Relaxed surfaces of MgCaO4 (P21/c)

Miller indices refer to the conventional cell with roughly a = 5.1 Å, b = 5.1 Å, c = 5.1 Å, beta = 90.5°. A slab's termination, or an adsorbate's site, needn't be the most stable one. Unless it was free, the lattice is the bulk crystal's, which may come from another functional.

A (001) slab (4 Ca, 4 Mg and 16 O atoms), relaxed in r2SCAN+rVV10:
24
Lattice="4.9934 0 0 0 5.1136 0 0 0 23.7396" pbc="T T F"
O 0.3 3.292 7.48
O 3.001 4.976 7.671
Ca 2.524 2.678 7.835
Mg 4.967 0.096 8.211
O 4.733 2.177 8.312
O 1.977 0.498 8.564
O 2.24 3.276 10.047
O 4.5 4.991 10.169
Mg 2.476 0.172 10.566
Ca 0.023 2.679 10.557
O 2.731 2.206 10.958
O 0.489 0.421 11.149
O 2.985 5.033 12.591
O 0.234 3.248 12.782
Mg 4.973 0.168 13.174
Ca 2.52 2.774 13.183
O 2.003 0.463 13.571
O 4.737 2.177 13.693
O 4.474 4.955 15.176
O 2.236 3.277 15.428
Mg 2.47 0.244 15.529
Ca 0.027 2.775 15.904
O 0.505 0.477 16.068
O 2.796 2.161 16.259

A (010) slab (6 Ca, 6 Mg and 24 O atoms), relaxed in r2SCAN+rVV10:
36
Lattice="5.1136 0 0 0.0971 5.1516 0 0 0 28.4796" pbc="T T F"
O 0.324 3.131 7.562
O 3.195 4.814 7.76
Ca 2.623 2.612 7.854
O 1.907 0.476 8.112
Mg 5.167 5.123 8.156
O 4.837 2.091 8.472
O 2.074 2.91 10.084
O 4.956 4.641 10.085
Ca 2.639 5.129 10.358
Mg 0.064 2.549 10.488
O 3.169 2.147 10.739
O 0.338 0.497 11.012
O 0.339 3.049 12.496
O 3.21 4.774 12.613
Ca 2.624 2.567 12.962
Mg 0.108 5.14 12.993
O 2.024 0.37 13.298
O 4.885 2.073 13.483
O 4.934 4.649 14.997
O 2.073 2.945 15.182
Mg 0.06 2.564 15.486
Ca 2.672 5.143 15.518
O 3.162 2.198 15.867
O 0.291 0.474 15.984
O 0.387 3.073 17.467
O 3.218 4.723 17.741
Mg 0.113 5.125 17.992
Ca 2.591 2.553 18.121
O 2.026 0.334 18.395
O 4.907 2.065 18.394
O 4.885 4.667 20.007
Mg 5.118 2.547 20.323
O 1.955 3.052 20.368
Ca 2.575 0.036 20.626
O 3.147 2.239 20.72
O 0.275 0.555 20.918

A (100) slab (6 Ca, 6 Mg and 24 O atoms), relaxed in r2SCAN+rVV10 with the first 12 atoms held:
36
Lattice="4.9934 0 0 0 5.1525 0 0 0 28.6406" pbc="T T F"
O 2.228 2.042 12.623
O 0.269 4.619 12.623
Ca 0 2.432 13.194
Ca 2.497 5.008 13.194
O 4.725 0.245 13.765
O 2.766 2.821 13.765
O 2.009 0.308 15.482
O 0.488 2.885 15.482
Mg 2.497 2.383 15.75
Mg 0 4.96 15.75
O 4.505 1.882 16.018
O 2.985 4.458 16.018
O 2.344 2.242 7.431
O 0.153 4.818 7.431
Ca 0.013 2.574 8.067
Ca 2.483 5.15 8.067
O 4.723 0.385 8.673
O 2.767 2.961 8.673
O 2.016 0.396 10.336
O 0.48 2.972 10.336
Mg 2.501 2.485 10.632
Mg 4.989 5.062 10.632
O 4.508 1.988 10.922
O 2.982 4.564 10.922
O 2.174 1.889 17.689
O 0.323 4.465 17.689
Ca 4.99 2.343 18.355
Ca 2.5 4.919 18.355
O 4.787 0.128 18.801
O 2.703 2.704 18.801
O 1.996 0.308 20.745
O 0.5 2.884 20.745
Mg 2.504 2.361 20.77
Mg 4.986 4.937 20.77
O 4.471 1.813 20.956
O 3.02 4.389 20.956
